Relaxed structures: F-43m NbRuSb(110) on I-42d CuGaS2(110)

3 cells of NbRuSb(110) on 2 of CuGaS2(110), with [1-1-2] along [1-10]; the film is strained by −0.4% and −1.8% in the plane and +1.2% along its normal. The learned potential PET-MAD placed the film on the substrate, for up to three pairs of terminations. DFT then relaxed up to 6 Å on each side of the interface, with the rest of the substrate held and the rest of the film rigid, and the same atoms of each slab alone.

The interface (24 Cu, 24 Ga, 33 Nb, 33 Ru, 48 S and 33 Sb atoms), relaxed in r2SCAN+rVV10:
195
Lattice="4.3727 6.0972 0 -8.5019 6.0972 0 0 0 60.48" pbc="T T F"
S -3.189 2.337 7.689
S -5.254 8.434 7.689
S -7.486 5.406 8.014
S -1.048 5.406 8.014
Cu -1.369 3.237 8.543
Ga -5.573 6.471 8.534
Ga 0.864 6.471 8.534
Cu -3.434 9.334 8.543
Cu -6.149 8.968 9.711
Cu 0.289 8.968 9.711
S 0.088 2.283 9.921
S -4.242 5.25 9.889
S 2.195 5.25 9.889
Ga -2.126 6.092 9.886
Ga 4.312 6.092 9.886
S -1.976 8.38 9.921
S -3.174 2.287 11.755
Ga -1.013 3.061 11.765
S -7.455 5.346 11.772
S -1.018 5.346 11.772
Cu -5.294 6.093 11.751
Cu 1.143 6.093 11.751
S -5.239 8.384 11.755
Ga -3.078 9.158 11.765
Cu 0 0 13.641
S 0.029 2.285 13.643
Ga -4.251 3.049 13.641
Ga 2.186 3.049 13.641
S -4.22 5.337 13.64
S 2.218 5.337 13.64
Cu -2.065 6.097 13.641
S -2.035 8.382 13.643
S -3.187 2.288 15.519
Cu -1.032 3.049 15.517
S -1.003 5.334 15.515
Ga -5.283 6.097 15.517
Ga 1.154 6.097 15.517
S -5.252 8.385 15.519
Cu -3.097 9.146 15.517
S -3.067 11.431 15.515
Ga 0 0 17.393
S 0.031 2.288 17.391
Cu -4.251 3.049 17.393
Cu 2.186 3.049 17.393
S -4.221 5.334 17.395
S 2.216 5.334 17.395
Ga -2.065 6.097 17.393
S -2.033 8.385 17.391
Ga -1.032 3.049 19.269
S -7.438 5.337 19.27
S -1.001 5.337 19.27
Cu -5.283 6.097 19.269
Cu 1.154 6.097 19.269
S -5.254 8.382 19.267
S 1.183 8.382 19.267
Ga -3.097 9.146 19.269
Cu 0 0 21.144
S 0.029 2.285 21.146
Ga -4.251 3.049 21.144
Ga 2.186 3.049 21.144
S -4.22 5.337 21.143
S 2.218 5.337 21.143
Cu -2.065 6.097 21.144
S -2.035 8.382 21.146
S -3.187 2.288 23.022
Cu -1.032 3.049 23.02
S -1.003 5.334 23.018
Ga -5.283 6.097 23.02
Ga 1.154 6.097 23.02
S -5.252 8.385 23.022
Cu -3.097 9.146 23.02
S -3.067 11.431 23.018
Cu 2.137 3.106 24.819
S 0.041 2.232 24.87
Cu -4.236 3.069 24.87
S -4.252 5.341 24.908
Ga -2.091 6.077 24.886
S -2.002 8.365 24.881
Ga -4.113 12.132 24.936
S 2.181 5.362 24.961
S -5.193 8.283 26.522
Ga -1.131 2.946 26.682
S -3.278 2.363 26.792
S -1.05 5.233 26.766
Cu 1.028 6.186 26.789
Ga -3.054 9.033 26.808
S -3.071 11.346 26.852
Cu -5.165 5.939 27.13
Ga -4.371 3.997 28.291
Cu -2.548 5.8 28.419
S -1.868 7.974 28.534
Ga -6.034 8.976 28.506
S 0.073 2.212 28.56
Cu -4.226 12.049 28.733
S 1.889 6.041 28.9
S -5.21 6.858 29.504
Sb -2.917 4.483 30.633
Ru -0.776 8.971 30.558
Sb -3.071 10.551 30.634
Nb -3.061 7.464 30.678
Nb 1.391 7.549 30.693
Ru -0.839 2.841 30.781
Nb -7.323 7.332 30.791
Ru -5.186 8.943 30.808
Sb 1.252 4.421 30.885
Nb -5.157 4.405 32.778
Sb -0.863 7.526 32.815
Nb -0.903 4.437 32.924
Ru -7.3 5.929 32.901
Ru -3.006 5.953 32.875
Ru 1.277 5.996 32.92
Nb -5.085 10.521 32.924
Sb -0.931 1.401 32.958
Sb -5.15 7.475 32.985
Ru -0.912 2.926 35.11
Sb -3.069 4.463 35.087
Sb 1.249 4.465 35.103
Nb -7.284 7.48 35.122
Nb -2.969 7.476 35.091
Nb 1.289 7.492 35.101
Ru -5.116 9.01 35.115
Ru -0.826 8.989 35.057
Sb -2.945 10.542 35.101
Sb -0.939 1.415 37.292
Nb -5.176 4.44 37.291
Nb -0.885 4.44 37.291
Ru -7.301 5.961 37.292
Ru -3.009 5.961 37.292
Ru 1.282 5.961 37.292
Sb -5.149 7.513 37.292
Sb -0.858 7.513 37.292
Nb -5.095 10.537 37.291
Ru -0.904 2.912 39.493
Sb -3.044 4.464 39.494
Sb 1.248 4.464 39.494
Nb -7.282 7.488 39.492
Nb -2.99 7.488 39.492
Nb 1.301 7.488 39.492
Ru -5.114 9.009 39.493
Ru -0.823 9.009 39.493
Sb -2.963 10.561 39.494
Sb -0.939 1.415 41.695
Nb -5.176 4.44 41.693
Nb -0.885 4.44 41.693
Ru -7.301 5.961 41.694
Ru -3.009 5.961 41.694
Ru 1.282 5.961 41.694
Sb -5.149 7.513 41.695
Sb -0.858 7.513 41.695
Nb -5.095 10.537 41.693
Ru -0.904 2.912 43.896
Sb -3.044 4.464 43.896
Sb 1.248 4.464 43.896
Nb -7.282 7.488 43.895
Nb -2.99 7.488 43.895
Nb 1.301 7.488 43.895
Ru -5.114 9.009 43.896
Ru -0.823 9.009 43.896
Sb -2.963 10.561 43.896
Sb -0.939 1.415 46.097
Nb -5.176 4.44 46.096
Nb -0.885 4.44 46.096
Ru -7.301 5.961 46.097
Ru -3.009 5.961 46.097
Ru 1.282 5.961 46.097
Sb -5.149 7.513 46.097
Sb -0.858 7.513 46.097
Nb -5.095 10.537 46.096
Ru -0.903 2.918 48.27
Sb -3.043 4.47 48.312
Sb 1.249 4.47 48.312
Nb -7.281 7.5 48.267
Nb -2.99 7.5 48.267
Nb 1.302 7.5 48.267
Ru -5.113 9.016 48.27
Ru -0.822 9.016 48.27
Sb -2.962 10.567 48.312
Sb -0.939 1.405 50.429
Sb -5.149 7.502 50.429
Sb -0.858 7.502 50.429
Ru -7.298 6.008 50.49
Ru -3.007 6.008 50.49
Ru 1.285 6.008 50.49
Nb -5.169 4.433 50.552
Nb -0.878 4.433 50.552
Nb -5.088 10.53 50.552
Ru -0.897 2.91 52.529
Nb -7.288 7.54 52.548
Nb -2.996 7.54 52.548
Nb 1.296 7.54 52.548
Ru -5.107 9.007 52.529
Ru -0.816 9.007 52.529
Sb -3.044 4.572 52.839
Sb 1.248 4.572 52.839
Sb -2.962 10.669 52.839

The strained slab of F-43m NbRuSb(110) alone (33 Nb, 33 Ru and 33 Sb atoms), relaxed in r2SCAN+rVV10:
99
Lattice="4.3727 6.0972 0 -8.5019 6.0972 0 0 0 35.84" pbc="T T F"
Sb -3.035 4.55 6.712
Sb 1.257 4.55 6.713
Sb -2.954 10.647 6.713
Ru -0.896 2.836 7.09
Nb -7.267 7.451 7.089
Nb -2.976 7.451 7.089
Nb 1.316 7.45 7.089
Ru -5.107 8.933 7.09
Ru -0.815 8.933 7.09
Nb -5.162 4.311 9.058
Nb -0.871 4.311 9.058
Ru -7.29 5.91 9.104
Ru -2.998 5.91 9.104
Ru 1.293 5.91 9.104
Nb -5.081 10.409 9.058
Sb -0.925 1.298 9.186
Sb -5.135 7.396 9.186
Sb -0.844 7.396 9.186
Ru -0.893 2.829 11.334
Sb -3.031 4.385 11.303
Sb 1.26 4.385 11.303
Nb -7.266 7.407 11.34
Nb -2.974 7.407 11.34
Nb 1.317 7.407 11.34
Ru -5.104 8.927 11.334
Ru -0.812 8.927 11.334
Sb -2.95 10.482 11.303
Sb -0.925 1.333 13.517
Nb -5.162 4.357 13.515
Nb -0.871 4.357 13.515
Ru -7.287 5.878 13.517
Ru -2.995 5.878 13.517
Ru 1.296 5.878 13.517
Sb -5.135 7.43 13.517
Sb -0.843 7.43 13.517
Nb -5.081 10.454 13.515
Ru -0.89 2.829 15.718
Sb -3.03 4.381 15.718
Sb 1.262 4.381 15.718
Nb -7.267 7.406 15.717
Nb -2.976 7.406 15.717
Nb 1.316 7.406 15.717
Ru -5.1 8.927 15.718
Ru -0.809 8.927 15.718
Sb -2.949 10.479 15.718
Sb -0.925 1.333 17.919
Nb -5.162 4.357 17.918
Nb -0.871 4.357 17.918
Ru -7.287 5.878 17.919
Ru -2.995 5.878 17.919
Ru 1.296 5.878 17.919
Sb -5.135 7.43 17.919
Sb -0.843 7.43 17.919
Nb -5.081 10.454 17.918
Ru -0.89 2.829 20.12
Sb -3.03 4.381 20.12
Sb 1.262 4.381 20.12
Nb -7.267 7.406 20.119
Nb -2.976 7.406 20.119
Nb 1.316 7.406 20.119
Ru -5.1 8.927 20.12
Ru -0.809 8.927 20.12
Sb -2.949 10.479 20.12
Sb -0.925 1.333 22.321
Nb -5.162 4.357 22.32
Nb -0.871 4.357 22.32
Ru -7.287 5.878 22.321
Ru -2.995 5.878 22.321
Ru 1.296 5.878 22.321
Sb -5.135 7.43 22.321
Sb -0.843 7.43 22.321
Nb -5.081 10.454 22.32
Ru -0.889 2.836 24.494
Sb -3.029 4.387 24.536
Sb 1.263 4.387 24.536
Nb -7.267 7.417 24.491
Nb -2.975 7.417 24.491
Nb 1.316 7.417 24.491
Ru -5.099 8.933 24.494
Ru -0.808 8.933 24.494
Sb -2.948 10.485 24.536
Sb -0.925 1.322 26.653
Ru -7.284 5.925 26.715
Ru -2.993 5.925 26.715
Ru 1.299 5.925 26.715
Sb -5.135 7.419 26.653
Sb -0.843 7.419 26.653
Nb -5.155 4.35 26.776
Nb -0.864 4.35 26.776
Nb -5.074 10.447 26.776
Ru -0.883 2.827 28.753
Nb -7.274 7.457 28.772
Nb -2.982 7.457 28.772
Nb 1.31 7.457 28.772
Ru -5.093 8.924 28.753
Ru -0.802 8.924 28.753
Sb -3.03 4.489 29.064
Sb 1.262 4.489 29.064
Sb -2.948 10.586 29.064
